Relaxed structures: P63/mmc Ti2AlC(0001) on F-43m SiC(111)B

4 cells of Ti2AlC(0001) on 4 of SiC(111)B, with [1-210] along [10-1]; the film is strained by +0.8% and +0.8% in the plane and −0.4% along its normal. The learned potential PET-MAD placed the film on the substrate, for up to three pairs of terminations. DFT then relaxed up to 6 Å on each side of the interface, with the rest of the substrate held and the rest of the film rigid, and the same atoms of each slab alone.

The interface (8 Al, 44 C, 36 Si and 16 Ti atoms), relaxed in r2SCAN+rVV10:
104
Lattice="6.1523 0 0 -3.0762 5.3281 0 0 0 48" pbc="T T F"
C 3.077 1.777 6.825
Si 0.002 3.551 7.468
Si 1.597 0.923 7.716
Si 4.556 0.923 7.717
Si 3.076 3.485 7.714
C 0 1.791 8.175
C -1.524 4.432 8.169
C 1.525 4.432 8.173
C 3.077 1.776 8.529
Si 0 1.783 10.148
Si -1.533 4.436 10.146
Si 1.532 4.436 10.147
Si 3.076 1.774 10.305
C 6.152 0 10.753
C -1.523 2.673 10.8
C 1.521 2.672 10.799
C -0.001 5.307 10.799
Si 0 0 12.687
Si 3.076 0 12.687
Si -1.538 2.664 12.687
Si 1.538 2.664 12.687
C 1.538 0.888 13.315
C 4.614 0.888 13.315
C 0 3.552 13.315
C 3.076 3.552 13.315
Si 1.538 0.888 15.199
Si 4.614 0.888 15.199
Si 0 3.552 15.199
Si 3.076 3.552 15.199
C 0 1.776 15.827
C 3.076 1.776 15.827
C -1.538 4.44 15.827
C 1.538 4.44 15.827
Si 0 1.776 17.71
Si 3.076 1.776 17.71
Si -1.538 4.44 17.71
Si 1.538 4.44 17.71
C 0 0 18.338
C 3.076 0 18.338
C -1.538 2.664 18.338
C 1.538 2.664 18.338
Si 0 0 20.222
Si 3.076 0 20.222
Si -1.538 2.664 20.222
Si 1.538 2.664 20.222
C 1.538 0.888 20.85
C 4.614 0.888 20.85
C 0 3.552 20.85
C 3.076 3.552 20.85
Si 1.538 0.888 22.734
Si 4.614 0.888 22.734
Si 0 3.552 22.734
Si 3.076 3.552 22.734
C 0 1.777 23.358
C 3.076 1.776 23.377
C -1.537 4.44 23.358
C 1.537 4.44 23.358
Si -0.002 1.782 25.238
Si -1.535 4.438 25.239
Si 1.533 4.439 25.238
Si 3.077 1.776 25.276
C 6.151 0.001 25.844
C -1.525 2.674 25.88
C 1.524 2.672 25.876
C -0.002 5.312 25.88
Si 6.148 0.003 27.701
Si -1.506 2.688 27.776
Si 1.512 2.68 27.767
Si -0.004 5.288 27.777
C 1.528 0.889 28.364
C 4.614 0.888 28.364
C 3.071 3.562 28.365
Ti 0.002 1.752 29.841
Ti -1.557 4.452 29.835
Ti 1.56 4.452 29.841
Ti 3.075 1.778 29.904
C -0.001 0.002 31.03
C 1.534 2.667 31.047
C -1.535 2.666 31.052
C 0 5.326 31.052
Ti 0 3.553 32.144
Ti 1.538 0.892 32.171
Ti 4.613 0.889 32.169
Ti 3.073 3.551 32.171
Al -0.004 1.779 34.413
Al 3.072 1.779 34.413
Al -1.542 4.443 34.413
Al 1.534 4.443 34.413
Ti 1.535 0.892 36.656
Ti 4.611 0.892 36.656
Ti -0.003 3.556 36.656
Ti 3.073 3.556 36.656
C 3.073 0.004 37.796
C 6.149 0.004 37.796
C 1.535 2.668 37.796
C 4.611 2.668 37.796
Ti -0.003 1.78 38.953
Ti 3.073 1.78 38.953
Ti -1.542 4.444 38.953
Ti 1.535 4.444 38.953
Al 1.538 0.895 41.176
Al 4.614 0.895 41.176
Al 0 3.559 41.176
Al 3.076 3.559 41.176

The strained slab of P63/mmc Ti2AlC(0001) alone (8 Al, 8 C and 16 Ti atoms), relaxed in r2SCAN+rVV10:
32
Lattice="6.1523 0 0 -3.0762 5.3281 0 0 0 25.6" pbc="T T F"
Ti 0 1.777 7.145
Ti 3.076 1.777 7.145
Ti -1.538 4.441 7.145
Ti 1.538 4.441 7.145
C 3.073 0.003 8.254
C 6.149 0.003 8.254
C 1.535 2.667 8.254
C 4.611 2.667 8.254
Ti 1.534 0.891 9.423
Ti 4.611 0.891 9.423
Ti -0.003 3.555 9.423
Ti 3.073 3.555 9.423
Al -0.004 1.779 11.683
Al 3.072 1.779 11.683
Al -1.542 4.443 11.683
Al 1.534 4.443 11.683
Ti 1.535 0.891 13.925
Ti 4.611 0.891 13.925
Ti -0.003 3.555 13.925
Ti 3.073 3.555 13.925
C 3.073 0.004 15.065
C 6.149 0.004 15.065
C 1.535 2.668 15.065
C 4.611 2.668 15.065
Ti -0.003 1.78 16.222
Ti 3.073 1.78 16.222
Ti -1.541 4.444 16.222
Ti 1.535 4.444 16.222
Al 1.538 0.895 18.446
Al 4.615 0.895 18.446
Al 0.001 3.559 18.446
Al 3.077 3.559 18.446
